Relaxed structures from a DFT study of As substituting for Si at the Σ19 (331)[1-10] symmetric tilt grain boundary in diamond-cubic Si

They can include metastable forms and reference structures, such as a clean host or a free molecule. Learned potentials proposed many of the starting structures, and made any amorphous part.

A periodic cell (AsSi155), relaxed in r2SCAN:
156
Lattice="5.7745 8.3901 0 -5.7745 8.3901 0 0 0 32.5489" pbc="T T T"
Si -1.919 5.886 -0.001
Si 1.931 5.885 0.005
Si 0.007 14.276 -0.002
Si -3.844 8.785 1.184
Si 0.004 8.784 1.186
Si 3.858 8.784 1.186
Si -1.921 7.517 1.646
Si 1.93 7.523 1.65
Si 0.008 15.906 1.646
Si 0.006 3.558 2.197
Si -1.918 11.947 2.196
Si 1.931 11.952 2.197
Si -3.844 10.65 2.591
Si 0.01 10.647 2.592
Si 3.852 10.648 2.591
Si -1.922 6.585 3.742
Si 1.932 6.564 3.74
Si 0.007 14.975 3.742
Si -0.001 5.246 3.895
Si -1.914 13.635 3.895
Si 1.93 13.638 3.899
Si -3.846 9.746 4.803
Si -0.01 9.752 4.814
Si 3.869 9.752 4.812
Si 1.93 8.44 5.122
Si 0.007 0.033 5.178
Si -1.926 8.423 5.176
Si 0.009 4.378 6.09
Si -1.928 12.764 6.088
Si 1.926 12.779 6.099
Si -1.926 3.077 6.44
Si 1.927 3.061 6.44
Si 0.004 11.465 6.441
Si -1.937 7.546 7.341
Si 0.013 15.935 7.343
As 1.924 7.528 7.351
Si -3.85 6.19 7.638
Si -0.065 6.162 7.646
Si 3.914 6.157 7.641
Si -3.853 10.59 8.641
Si -0.02 10.596 8.633
Si 3.861 10.593 8.633
Si 0.001 0.864 8.935
Si -1.932 9.254 8.933
Si 1.917 9.304 8.973
Si 1.919 13.719 9.838
Si 0 5.323 9.851
Si -1.937 13.714 9.851
Si -1.936 4.011 10.172
Si 1.918 4.006 10.177
Si -0.002 12.404 10.172
Si 1.919 8.343 11.104
Si -1.934 8.359 11.095
Si -0.003 16.749 11.096
Si -3.856 7.039 11.469
Si -0.012 7.038 11.472
Si 3.849 7.039 11.473
Si -1.929 3.145 12.373
Si 1.918 3.144 12.375
Si -0.011 11.537 12.372
Si -0.006 1.808 12.53
Si -1.934 10.198 12.531
Si 1.917 10.204 12.521
Si -3.857 6.132 13.682
Si -0.008 6.13 13.685
Si 3.843 6.131 13.685
Si -1.934 4.83 14.077
Si 1.918 4.831 14.077
Si -0.007 13.221 14.076
Si -0.007 0.875 14.627
Si -1.933 9.265 14.627
Si 1.917 9.265 14.62
Si -3.857 7.996 15.089
Si -0.009 7.997 15.088
Si 3.843 7.998 15.087
Si -0.007 2.503 16.276
Si -1.932 3.836 16.278
Si 1.918 3.836 16.279
Si -1.932 10.894 16.276
Si 1.918 10.893 16.271
Si -0.007 12.226 16.277
Si -3.855 7.995 17.465
Si -0.005 7.995 17.464
Si 3.844 7.995 17.464
Si -0.006 0.875 17.926
Si -1.93 9.265 17.926
Si 1.919 9.266 17.924
Si -1.93 4.83 18.479
Si 1.92 4.83 18.48
Si -0.005 13.221 18.479
Si -3.855 6.13 18.873
Si -0.005 6.13 18.873
Si 3.845 6.13 18.873
Si -0.004 1.806 20.023
Si -1.929 10.196 20.023
Si 1.921 10.197 20.022
Si -1.929 3.142 20.18
Si 1.921 3.141 20.18
Si -0.004 11.532 20.18
Si -3.853 7.037 21.088
Si -0.003 7.037 21.087
Si 3.847 7.037 21.087
Si -1.928 8.356 21.46
Si 1.922 8.357 21.459
Si -0.003 16.746 21.46
Si -1.927 4.009 22.379
Si 1.923 4.009 22.379
Si -0.002 12.4 22.379
Si -0.002 5.322 22.714
Si -1.927 13.712 22.714
Si 1.923 13.712 22.714
Si -0.001 0.863 23.622
Si -1.926 9.253 23.622
Si 1.924 9.253 23.622
Si -3.85 10.586 23.909
Si -0.001 10.586 23.909
Si 3.849 10.586 23.909
Si -3.849 6.194 24.914
Si 0 6.194 24.913
Si 3.85 6.194 24.913
Si -1.924 7.527 25.201
Si 1.925 7.527 25.201
Si 0 15.917 25.201
Si -1.924 3.068 26.109
Si 1.926 3.068 26.108
Si 0.001 11.458 26.109
Si 0.001 4.38 26.444
Si -1.924 12.771 26.444
Si 1.926 12.771 26.444
Si 0.002 0.033 27.363
Si -1.923 8.423 27.363
Si 1.927 8.423 27.365
Si -3.847 9.743 27.735
Si 0.002 9.743 27.736
Si 3.852 9.743 27.736
Si 0.003 5.248 28.642
Si -1.922 13.638 28.642
Si 1.928 13.638 28.642
Si -1.922 6.584 28.8
Si 1.928 6.583 28.802
Si 0.003 14.974 28.8
Si -3.846 10.649 29.949
Si 0.004 10.649 29.95
Si 3.854 10.65 29.95
Si 0.005 3.56 30.343
Si -1.921 11.95 30.343
Si 1.929 11.949 30.343
Si -1.92 7.515 30.897
Si 1.93 7.514 30.901
Si 0.005 15.905 30.897
Si -3.845 8.785 31.357
Si 0.005 8.784 31.359
Si 3.855 8.785 31.359
Si 0.005 4.554 32.545
Si -1.917 12.943 32.545
Si 1.931 12.943 32.544

A periodic cell (AsSi155, net moment 0.2 μB), relaxed in r2SCAN:
156
Lattice="5.7745 8.3901 0 -5.7745 8.3901 0 0 0 32.5489" pbc="T T T"
Si -1.924 5.884 -0.003
Si 1.925 5.885 -0.003
Si 0 14.275 -0.003
Si -3.849 8.778 1.188
Si 0.001 8.783 1.184
Si 3.85 8.783 1.184
Si -1.922 7.512 1.647
Si 1.925 7.514 1.646
Si -0.002 15.902 1.647
Si 0 3.557 2.197
Si -1.923 11.947 2.197
Si 1.925 11.949 2.195
Si -3.849 10.649 2.589
Si 0.002 10.648 2.59
Si 3.849 10.648 2.59
Si -1.924 6.578 3.744
Si 1.926 6.583 3.743
Si 0 14.968 3.743
Si 0.006 5.244 3.898
Si -1.929 13.634 3.898
Si 1.925 13.635 3.898
Si -3.849 9.724 4.799
Si 0.002 9.743 4.803
Si 3.847 9.743 4.803
Si -0.007 0.032 5.174
Si -1.919 8.422 5.173
Si 1.925 8.424 5.178
Si -0.016 4.39 6.105
Si -1.907 12.78 6.104
Si 1.925 12.772 6.096
Si -1.93 3.064 6.431
Si 1.926 3.092 6.375
Si 0.005 11.454 6.431
Si -1.933 7.52 7.329
Si 1.924 7.535 7.342
Si 0.008 15.912 7.33
Si -3.85 6.185 7.635
Si 0.001 6.203 7.635
Si 3.847 6.203 7.635
As -3.85 10.588 8.64
Si 0.011 10.605 8.634
Si 3.838 10.604 8.633
Si -0.058 0.827 8.933
Si -1.867 9.216 8.931
Si 1.924 9.248 8.93
Si -0.019 5.333 9.829
Si -1.91 13.722 9.829
Si 1.923 13.716 9.836
Si -1.931 4.01 10.178
Si 1.922 4.068 10.22
Si 0.003 12.401 10.179
Si -1.933 8.356 11.107
Si 1.923 8.362 11.093
Si 0.005 16.746 11.107
Si -3.852 7.032 11.47
Si 0.003 7.04 11.466
Si 3.842 7.039 11.466
Si -1.93 3.147 12.376
Si 1.923 3.135 12.386
Si 0.001 11.537 12.376
Si -0.008 1.81 12.534
Si -1.922 10.2 12.534
Si 1.923 10.199 12.533
Si -3.852 6.132 13.685
Si -0.005 6.135 13.682
Si 3.85 6.134 13.682
Si -1.928 4.832 14.079
Si 1.923 4.838 14.077
Si -0.002 13.222 14.078
Si -0.002 0.875 14.63
Si -1.927 9.265 14.63
Si 1.923 9.266 14.629
Si -3.851 7.997 15.091
Si -0.001 7.998 15.09
Si 3.847 7.998 15.091
Si -0.002 2.506 16.276
Si -1.927 3.838 16.28
Si 1.922 3.839 16.279
Si -1.927 10.896 16.276
Si 1.923 10.895 16.277
Si -0.002 12.228 16.28
Si -3.851 7.997 17.466
Si -0.002 7.997 17.466
Si 3.848 7.997 17.466
Si -0.001 0.877 17.926
Si -1.927 9.267 17.926
Si 1.923 9.266 17.927
Si -1.926 4.832 18.481
Si 1.923 4.832 18.481
Si -0.002 13.222 18.481
Si -3.851 6.132 18.874
Si -0.002 6.132 18.874
Si 3.848 6.132 18.874
Si -0.001 1.807 20.024
Si -1.926 10.197 20.024
Si 1.924 10.197 20.024
Si -1.926 3.142 20.182
Si 1.923 3.143 20.182
Si -0.001 11.533 20.182
Si -3.851 7.038 21.089
Si -0.001 7.038 21.089
Si 3.848 7.038 21.089
Si -1.926 8.357 21.46
Si 1.924 8.357 21.46
Si -0.001 16.747 21.46
Si -1.926 4.01 22.38
Si 1.924 4.01 22.38
Si -0.001 12.4 22.38
Si -0.001 5.322 22.715
Si -1.926 13.712 22.715
Si 1.924 13.712 22.715
Si -0.001 0.863 23.623
Si -1.926 9.253 23.623
Si 1.924 9.253 23.623
Si -3.851 10.586 23.91
Si -0.001 10.586 23.91
Si 3.849 10.586 23.91
Si -3.85 6.194 24.914
Si -0.001 6.194 24.914
Si 3.849 6.194 24.914
Si -1.926 7.527 25.201
Si 1.924 7.527 25.201
Si -0.001 15.917 25.201
Si -1.925 3.068 26.109
Si 1.924 3.068 26.11
Si -0.001 11.458 26.109
Si -0.001 4.38 26.444
Si -1.925 12.77 26.444
Si 1.924 12.77 26.444
Si -0.001 0.033 27.363
Si -1.925 8.423 27.363
Si 1.924 8.424 27.363
Si -3.85 9.742 27.736
Si -0.001 9.743 27.735
Si 3.849 9.742 27.735
Si 0 5.248 28.642
Si -1.925 13.638 28.642
Si 1.924 13.638 28.642
Si -1.925 6.583 28.8
Si 1.924 6.583 28.799
Si 0 14.974 28.8
Si 0 10.649 29.949
Si 3.85 10.649 29.949
Si -3.85 10.648 29.95
Si 0 3.558 30.343
Si -1.925 11.948 30.343
Si 1.925 11.949 30.343
Si -1.925 7.514 30.897
Si 1.925 7.514 30.896
Si 0 15.905 30.898
Si -3.85 8.784 31.359
Si 0 8.784 31.357
Si 3.849 8.784 31.357
Si 0.001 4.552 32.544
Si -1.925 12.943 32.544
Si 1.925 12.942 32.543

A periodic cell (AsSi155), relaxed in r2SCAN:
156
Lattice="5.7745 8.3901 0 -5.7745 8.3901 0 0 0 32.5489" pbc="T T T"
Si -1.92 5.886 -0.002
Si 1.93 5.886 -0.002
Si 0.005 14.277 -0.003
Si -3.845 8.784 1.184
Si 0.005 8.785 1.183
Si 3.856 8.785 1.183
Si -1.919 7.518 1.644
Si 1.93 7.518 1.644
Si 0.005 15.907 1.645
Si 0.005 3.554 2.197
Si -1.919 11.951 2.195
Si 1.93 11.95 2.196
Si -3.841 10.648 2.592
Si 0.005 10.65 2.589
Si 3.853 10.648 2.592
Si -1.925 6.582 3.74
Si 1.936 6.582 3.74
Si 0.005 14.974 3.741
Si 0.006 5.257 3.888
Si -1.916 13.635 3.898
Si 1.927 13.635 3.897
Si -3.851 9.742 4.808
Si 0.004 9.75 4.804
Si 3.86 9.744 4.808
Si 0.004 0.03 5.181
Si -1.915 8.425 5.168
Si 1.922 8.427 5.167
Si 0.007 4.324 6.054
Si -1.918 12.771 6.096
Si 1.923 12.772 6.095
Si -1.938 3.061 6.446
Si 1.945 3.058 6.446
Si 0.003 11.456 6.438
Si -1.985 7.566 7.344
Si 1.982 7.563 7.339
Si 0 15.924 7.344
Si -3.863 6.177 7.64
As -0.001 6.194 7.633
Si 3.859 6.177 7.641
Si -3.854 10.579 8.639
Si -0.002 10.595 8.639
Si 3.85 10.578 8.639
Si -0.002 0.856 8.933
Si -1.92 9.261 8.946
Si 1.914 9.258 8.943
Si -1.924 13.717 9.843
Si 1.915 13.717 9.842
Si -0.007 5.298 9.899
Si -1.948 4 10.17
Si 1.935 4.001 10.168
Si -0.006 12.399 10.178
Si -1.936 8.359 11.101
Si 1.927 8.358 11.1
Si -0.005 16.747 11.096
Si -3.857 7.037 11.471
Si 3.847 7.037 11.472
Si -0.006 7.056 11.476
Si -1.928 3.145 12.376
Si 1.912 3.147 12.375
Si -0.007 11.535 12.376
Si -0.008 1.807 12.531
Si -1.933 10.203 12.53
Si 1.917 10.201 12.531
Si -3.858 6.132 13.684
Si -0.007 6.13 13.685
Si 3.844 6.132 13.684
Si -1.933 4.832 14.077
Si 1.918 4.833 14.077
Si -0.007 13.221 14.079
Si -0.007 0.875 14.628
Si -1.935 9.268 14.627
Si 1.92 9.267 14.627
Si -3.857 7.997 15.09
Si -0.008 8.002 15.086
Si 3.843 7.997 15.09
Si -0.007 2.504 16.276
Si -1.931 3.837 16.279
Si 1.918 3.838 16.279
Si -1.932 10.895 16.276
Si 1.918 10.895 16.276
Si -0.007 12.227 16.279
Si -3.855 7.996 17.466
Si -0.006 7.996 17.463
Si 3.844 7.996 17.465
Si -0.006 0.875 17.926
Si -1.93 9.266 17.925
Si 1.919 9.265 17.925
Si -1.93 4.831 18.48
Si 1.919 4.831 18.48
Si -0.005 13.221 18.48
Si -3.855 6.131 18.873
Si -0.005 6.132 18.873
Si 3.845 6.131 18.874
Si -0.004 1.807 20.024
Si -1.929 10.197 20.023
Si 1.921 10.197 20.023
Si -1.929 3.142 20.181
Si 1.921 3.142 20.181
Si -0.004 11.533 20.181
Si -3.853 7.038 21.088
Si -0.003 7.038 21.087
Si 3.846 7.038 21.088
Si -1.928 8.357 21.459
Si 1.922 8.357 21.459
Si -0.003 16.747 21.46
Si -1.927 4.01 22.379
Si 1.923 4.01 22.379
Si -0.002 12.4 22.379
Si -0.002 5.323 22.713
Si -1.927 13.713 22.714
Si 1.923 13.713 22.714
Si -0.001 0.864 23.622
Si -1.926 9.254 23.622
Si 1.924 9.254 23.622
Si -3.851 10.587 23.909
Si -0.001 10.587 23.909
Si 3.848 10.587 23.909
Si -3.85 6.195 24.913
Si 0 6.195 24.913
Si 3.849 6.195 24.913
Si -1.925 7.528 25.2
Si 1.925 7.528 25.2
Si 0 15.918 25.2
Si -1.924 3.069 26.108
Si 1.925 3.069 26.108
Si 0.001 11.459 26.108
Si 0.001 4.381 26.443
Si -1.924 12.772 26.443
Si 1.926 12.772 26.443
Si 0.002 0.035 27.363
Si -1.923 8.425 27.363
Si 1.926 8.425 27.363
Si -3.848 9.744 27.735
Si 0.002 9.744 27.735
Si 3.851 9.744 27.735
Si 0.003 5.249 28.641
Si -1.922 13.639 28.641
Si 1.927 13.639 28.641
Si -1.922 6.585 28.799
Si 1.927 6.585 28.799
Si 0.003 14.975 28.799
Si -3.846 10.65 29.949
Si 0.004 10.651 29.949
Si 3.853 10.651 29.949
Si 0.004 3.56 30.342
Si -1.921 11.951 30.342
Si 1.928 11.951 30.342
Si -1.92 7.515 30.897
Si 1.929 7.516 30.897
Si 0.004 15.906 30.896
Si -3.845 8.785 31.357
Si 0.004 8.786 31.357
Si 3.854 8.786 31.357
Si 0.006 4.553 32.544
Si -1.919 12.944 32.543
Si 1.93 12.944 32.543

A periodic cell (AsSi155), relaxed in r2SCAN:
156
Lattice="5.7745 8.3901 0 -5.7745 8.3901 0 0 0 32.5489" pbc="T T T"
Si 0.001 4.556 -0.002
Si -1.923 5.889 -0.001
Si 1.926 5.889 -0.001
Si -1.923 12.946 -0.002
Si 1.926 12.946 -0.002
Si 0.001 14.279 0.001
Si -3.848 8.787 1.188
Si 0.002 8.787 1.186
Si 3.851 8.787 1.188
Si -1.923 7.517 1.649
Si 1.926 7.517 1.648
Si 0.001 15.908 1.651
Si 0.002 3.561 2.2
Si -1.923 11.951 2.201
Si 1.927 11.951 2.2
Si -3.848 10.65 2.596
Si 0.002 10.651 2.595
Si 3.852 10.65 2.596
Si -1.923 6.584 3.745
Si 1.927 6.584 3.745
Si 0.002 14.974 3.749
Si 0.002 5.248 3.901
Si -1.923 13.639 3.902
Si 1.927 13.639 3.902
Si -3.847 9.741 4.809
Si 0.002 9.743 4.808
Si 3.852 9.741 4.81
Si 0.002 0.033 5.188
Si -1.923 8.423 5.181
Si 1.926 8.423 5.181
Si 0.002 4.38 6.1
Si -1.922 12.77 6.1
Si 1.926 12.77 6.101
Si -1.923 3.068 6.433
Si 1.927 3.068 6.433
Si 0.002 11.457 6.435
Si -1.922 7.526 7.343
Si 1.925 7.526 7.343
Si 0.001 15.91 7.353
Si -3.844 6.191 7.633
Si 0.001 6.193 7.63
Si 3.847 6.191 7.633
Si -3.843 10.586 8.634
Si 0.001 10.586 8.633
Si 3.845 10.585 8.632
Si 0 0.875 8.917
Si -1.92 9.251 8.921
Si 1.922 9.251 8.921
Si 0.001 5.327 9.831
Si -1.921 13.713 9.835
Si 1.921 13.71 9.835
Si -1.918 4.008 10.158
Si 1.918 4.009 10.159
Si -0.001 12.395 10.168
Si -1.92 8.356 11.083
Si 1.919 8.357 11.082
Si 0.002 16.694 11.051
Si -3.834 7.031 11.472
Si 0 7.036 11.462
Si 3.834 7.032 11.472
Si -1.993 3.178 12.37
Si 1.984 3.174 12.366
Si -0.005 11.542 12.367
As -0.004 1.807 12.527
Si -1.914 10.181 12.532
Si 1.904 10.182 12.531
Si -3.854 6.124 13.677
Si -0.003 6.138 13.677
Si 3.849 6.123 13.678
Si -1.923 4.836 14.091
Si 1.915 4.833 14.09
Si -0.003 13.214 14.078
Si -1.92 9.266 14.632
Si 1.914 9.265 14.63
Si -0.006 0.857 14.678
Si -3.835 7.991 15.082
Si -0.004 7.994 15.096
Si 3.828 7.991 15.084
Si -0.006 2.526 16.28
Si -1.936 3.841 16.287
Si 1.927 3.84 16.287
Si -1.926 10.895 16.278
Si 1.918 10.895 16.277
Si -0.004 12.228 16.282
Si -3.852 8.002 17.459
Si -0.002 7.998 17.468
Si 3.846 8.002 17.46
Si -0.003 0.878 17.916
Si -1.926 9.266 17.925
Si 1.921 9.267 17.926
Si -1.929 4.835 18.486
Si 1.923 4.835 18.486
Si -0.003 13.221 18.482
Si -3.856 6.135 18.871
Si -0.003 6.134 18.876
Si 3.849 6.135 18.87
Si -0.003 1.812 20.017
Si -1.928 10.198 20.023
Si 1.922 10.199 20.023
Si -1.929 3.145 20.183
Si 1.923 3.144 20.183
Si -0.003 11.534 20.182
Si -3.852 7.042 21.085
Si -0.002 7.04 21.09
Si 3.847 7.042 21.085
Si -1.927 8.359 21.46
Si 1.923 8.359 21.46
Si -0.002 16.752 21.455
Si -1.926 4.012 22.381
Si 1.923 4.012 22.381
Si -0.002 12.401 22.38
Si -0.002 5.325 22.716
Si -1.927 13.715 22.712
Si 1.923 13.715 22.712
Si -0.002 0.867 23.62
Si -1.927 9.256 23.623
Si 1.923 9.256 23.623
Si -3.851 10.589 23.911
Si -0.002 10.589 23.911
Si 3.848 10.589 23.911
Si -3.851 6.197 24.912
Si -0.001 6.197 24.915
Si 3.848 6.197 24.912
Si -1.926 7.53 25.201
Si 1.924 7.53 25.201
Si -0.001 15.921 25.199
Si -1.926 3.071 26.11
Si 1.924 3.071 26.11
Si -0.001 11.461 26.11
Si -0.001 4.383 26.445
Si -1.925 12.774 26.444
Si 1.924 12.774 26.444
Si 0 0.036 27.363
Si -1.925 8.427 27.364
Si 1.925 8.427 27.364
Si -3.85 9.746 27.736
Si 0 9.746 27.736
Si 3.849 9.746 27.737
Si 0 5.251 28.644
Si -1.925 13.641 28.643
Si 1.925 13.641 28.643
Si -1.925 6.587 28.8
Si 1.925 6.587 28.8
Si 0 14.977 28.8
Si -3.849 10.652 29.951
Si 0 10.652 29.951
Si 3.85 10.652 29.951
Si 0.001 3.562 30.345
Si -1.924 11.953 30.345
Si 1.925 11.952 30.345
Si -1.924 7.518 30.898
Si 1.926 7.518 30.898
Si 0.001 15.908 30.899
Si -3.849 8.788 31.36
Si 0.001 8.788 31.359
Si 3.851 8.788 31.36

A periodic cell (AsSi155), relaxed in r2SCAN:
156
Lattice="5.7745 8.3901 0 -5.7745 8.3901 0 0 0 32.5489" pbc="T T T"
Si 0.004 4.553 -0.002
Si -1.921 5.886 -0.002
Si 1.928 5.886 -0.002
Si -1.922 12.943 -0.002
Si 1.928 12.943 -0.002
Si 0.003 14.276 -0.001
Si -3.846 8.783 1.187
Si 0.004 8.784 1.186
Si 3.853 8.784 1.186
Si -1.921 7.514 1.648
Si 1.929 7.515 1.648
Si 0.003 15.905 1.648
Si 0.005 3.557 2.199
Si -1.921 11.947 2.199
Si 1.929 11.948 2.199
Si -3.845 10.647 2.595
Si 0.004 10.648 2.594
Si 3.854 10.648 2.594
Si -1.92 6.58 3.744
Si 1.929 6.581 3.744
Si 0.005 14.971 3.744
Si 0.005 5.245 3.9
Si -1.92 13.636 3.9
Si 1.929 13.635 3.9
Si -3.845 9.735 4.807
Si 0.005 9.74 4.806
Si 3.853 9.74 4.807
Si 0.003 0.029 5.179
Si -1.919 8.419 5.179
Si 1.928 8.421 5.179
Si 0.003 4.377 6.098
Si -1.92 12.766 6.098
Si 1.929 12.767 6.097
Si -1.922 3.065 6.431
Si 1.928 3.067 6.428
Si 0.005 11.454 6.431
Si -1.921 7.519 7.341
Si 1.928 7.526 7.342
Si 0.003 15.91 7.341
Si -3.847 6.19 7.627
Si 0.009 6.187 7.628
Si 3.847 6.189 7.628
Si -3.848 10.564 8.62
Si 0.002 10.585 8.631
Si 3.849 10.585 8.63
Si -0.006 0.859 8.915
Si -1.918 9.248 8.914
Si 1.926 9.252 8.919
Si -0.013 5.327 9.836
Si -1.911 13.719 9.833
Si 1.924 13.713 9.827
Si 1.927 4.021 10.097
Si -1.93 4.005 10.161
Si 0.002 12.396 10.162
Si -1.933 8.346 11.07
Si 1.922 8.363 11.083
Si 0.006 16.739 11.073
Si -3.852 7.028 11.463
Si 0 7.044 11.462
Si 3.845 7.045 11.462
As 1.921 3.146 12.367
Si -1.939 3.162 12.364
Si 0.007 11.552 12.365
Si -0.057 1.772 12.538
Si -1.875 10.16 12.533
Si 1.92 10.193 12.528
Si -3.856 6.132 13.678
Si -0.024 6.145 13.672
Si 3.86 6.142 13.673
Si -1.934 4.83 14.079
Si 1.915 4.896 14.134
Si -0.002 13.22 14.082
Si 0.004 0.872 14.644
Si -1.943 9.264 14.643
Si 1.918 9.27 14.627
Si -3.856 7.988 15.097
Si -0.003 8.003 15.09
Si 3.836 8.001 15.091
Si -0.011 2.51 16.281
Si -1.934 3.842 16.283
Si 1.917 3.836 16.299
Si -1.93 10.901 16.282
Si 1.918 10.897 16.278
Si -0.006 12.232 16.284
Si -3.855 8 17.471
Si -0.006 8.001 17.466
Si 3.844 8.001 17.467
Si -0.004 0.878 17.929
Si -1.932 9.268 17.929
Si 1.919 9.268 17.927
Si -1.931 4.832 18.486
Si 1.919 4.838 18.495
Si -0.005 13.223 18.485
Si -3.855 6.133 18.878
Si -0.008 6.136 18.877
Si 3.847 6.136 18.877
Si -0.005 1.809 20.027
Si -1.93 10.2 20.027
Si 1.92 10.198 20.026
Si -1.93 3.144 20.185
Si 1.92 3.144 20.19
Si -0.004 11.534 20.185
Si -3.853 7.039 21.091
Si -0.004 7.041 21.091
Si 3.846 7.04 21.091
Si -1.929 8.359 21.463
Si 1.921 8.359 21.462
Si -0.003 16.749 21.463
Si -1.928 4.011 22.383
Si 1.922 4.011 22.387
Si -0.003 12.401 22.383
Si -0.003 5.324 22.717
Si -1.927 13.714 22.717
Si 1.922 13.714 22.718
Si -0.002 0.865 23.626
Si -1.927 9.255 23.625
Si 1.922 9.255 23.625
Si -3.852 10.587 23.915
Si -0.002 10.588 23.913
Si 3.847 10.588 23.913
Si -3.851 6.195 24.917
Si -0.002 6.196 24.916
Si 3.848 6.196 24.916
Si -1.926 7.529 25.203
Si 1.923 7.529 25.203
Si -0.001 15.919 25.203
Si -1.925 3.069 26.112
Si 1.924 3.069 26.113
Si -0.001 11.459 26.112
Si -0.001 4.381 26.446
Si -1.926 12.772 26.446
Si 1.924 12.772 26.446
Si 0 0.035 27.366
Si -1.925 8.425 27.366
Si 1.925 8.425 27.365
Si -3.849 9.744 27.738
Si 0 9.744 27.737
Si 3.85 9.744 27.738
Si 0.001 5.249 28.644
Si -1.924 13.639 28.644
Si 1.926 13.639 28.644
Si -1.924 6.584 28.801
Si 1.926 6.584 28.801
Si 0.001 14.975 28.801
Si -3.848 10.65 29.952
Si 0.002 10.65 29.951
Si 3.851 10.65 29.951
Si 0.002 3.56 30.346
Si -1.923 11.95 30.345
Si 1.927 11.95 30.345
Si -1.922 7.515 30.898
Si 1.927 7.515 30.898
Si 0.003 15.906 30.898
Si -3.847 8.786 31.359
Si 0.003 8.786 31.359
Si 3.852 8.786 31.359

A periodic cell (AsSi155), relaxed in r2SCAN:
156
Lattice="5.7745 8.3901 0 -5.7745 8.3901 0 0 0 32.5489" pbc="T T T"
Si 0.002 4.556 0
Si -1.923 5.889 0.001
Si 1.927 5.889 0
Si -1.923 12.946 0
Si 1.927 12.946 0
Si 0.002 14.279 0
Si -3.847 8.787 1.189
Si 0.002 8.787 1.189
Si 3.852 8.787 1.189
Si 0.002 15.907 1.65
Si -1.923 7.517 1.65
Si 1.927 7.517 1.65
Si 0.002 3.561 2.201
Si -1.922 11.951 2.201
Si 1.927 11.951 2.201
Si -3.847 10.651 2.596
Si 0.002 10.651 2.596
Si 3.852 10.651 2.596
Si -1.922 6.584 3.747
Si 1.928 6.584 3.747
Si 0.003 14.975 3.747
Si 0.003 5.248 3.904
Si -1.922 13.639 3.903
Si 1.928 13.639 3.903
Si -3.847 9.743 4.809
Si 0.002 9.744 4.81
Si 3.853 9.744 4.809
Si 0.002 0.035 5.182
Si -1.923 8.425 5.182
Si 1.927 8.425 5.182
Si 0.004 4.378 6.101
Si -1.922 12.771 6.1
Si 1.927 12.771 6.101
Si -1.923 3.068 6.436
Si 1.929 3.067 6.435
Si 0.002 11.458 6.436
Si -1.924 7.527 7.344
Si 1.929 7.527 7.344
Si 0.002 15.918 7.343
Si -3.849 6.194 7.63
Si 0.002 6.198 7.627
Si 3.853 6.194 7.63
Si -3.849 10.585 8.635
Si 0.002 10.588 8.635
Si 3.853 10.586 8.635
Si 0.002 0.863 8.922
Si -1.919 9.253 8.92
Si 1.924 9.254 8.92
Si 0.001 5.308 9.821
Si -1.923 13.715 9.829
Si 1.923 13.714 9.829
Si -1.929 4.009 10.163
Si 1.929 4.009 10.163
Si 0 12.4 10.166
Si -1.942 8.37 11.091
Si 1.946 8.371 11.09
Si 0.002 16.748 11.084
Si 0.003 7.071 11.387
Si -3.854 7.036 11.458
Si 3.855 7.036 11.459
Si -1.918 3.141 12.358
Si 1.916 3.139 12.355
Si -0.003 11.541 12.366
Si -0.002 1.8 12.53
Si -1.926 10.207 12.53
Si 1.922 10.208 12.529
Si -3.863 6.148 13.673
As -0.001 6.139 13.676
Si 3.861 6.147 13.675
Si -1.984 4.797 14.087
Si 1.982 4.794 14.083
Si -0.001 13.213 14.077
Si -0.002 0.873 14.628
Si -1.945 9.264 14.618
Si 1.942 9.263 14.617
Si -3.858 7.996 15.097
Si 3.855 7.995 15.098
Si -0.003 8.059 15.117
Si -0.005 2.498 16.278
Si -1.923 3.832 16.294
Si 1.914 3.832 16.295
Si -1.924 10.893 16.272
Si 1.915 10.891 16.271
Si -0.004 12.228 16.28
Si -3.854 7.994 17.468
Si -0.001 7.996 17.481
Si 3.852 7.994 17.468
Si -0.002 0.872 17.93
Si -1.934 9.264 17.925
Si 1.931 9.263 17.927
Si -1.931 4.831 18.491
Si 1.925 4.83 18.492
Si -0.003 13.217 18.485
Si -3.856 6.131 18.878
Si -0.003 6.126 18.882
Si 3.85 6.131 18.879
Si -0.002 1.804 20.027
Si -1.927 10.194 20.025
Si 1.922 10.195 20.025
Si -1.928 3.139 20.188
Si 1.923 3.138 20.189
Si -0.003 11.53 20.186
Si -3.852 7.036 21.093
Si -0.002 7.037 21.094
Si 3.848 7.036 21.093
Si -1.928 8.355 21.462
Si 1.924 8.355 21.462
Si -0.002 16.746 21.464
Si -1.927 4.008 22.385
Si 1.924 4.008 22.385
Si -0.001 12.398 22.384
Si -0.001 5.32 22.719
Si -1.926 13.711 22.719
Si 1.923 13.711 22.719
Si -0.001 0.862 23.627
Si -1.926 9.252 23.625
Si 1.923 9.252 23.625
Si -3.851 10.585 23.915
Si -0.001 10.585 23.914
Si 3.848 10.585 23.915
Si -3.85 6.194 24.918
Si -0.001 6.194 24.918
Si 3.849 6.194 24.918
Si -1.926 7.527 25.204
Si 1.924 7.527 25.204
Si -0.001 15.917 25.205
Si -1.925 3.068 26.113
Si 1.925 3.068 26.113
Si 0 11.458 26.113
Si 0 4.38 26.448
Si -1.925 12.771 26.448
Si 1.924 12.771 26.448
Si 0 0.035 27.367
Si -1.925 8.425 27.366
Si 1.925 8.425 27.366
Si -3.85 9.744 27.739
Si 0 9.743 27.739
Si 3.85 9.743 27.739
Si 0.001 5.249 28.646
Si -1.924 13.639 28.646
Si 1.925 13.639 28.646
Si -1.924 6.585 28.802
Si 1.925 6.585 28.802
Si 0 14.975 28.803
Si -3.849 10.651 29.953
Si 0.001 10.651 29.953
Si 3.851 10.651 29.953
Si 0.001 3.561 30.347
Si -1.924 11.951 30.347
Si 1.926 11.951 30.347
Si -1.923 7.517 30.899
Si 1.926 7.517 30.899
Si 0.001 15.907 30.899
Si -3.848 8.787 31.361
Si 0.001 8.787 31.361
Si 3.851 8.787 31.361
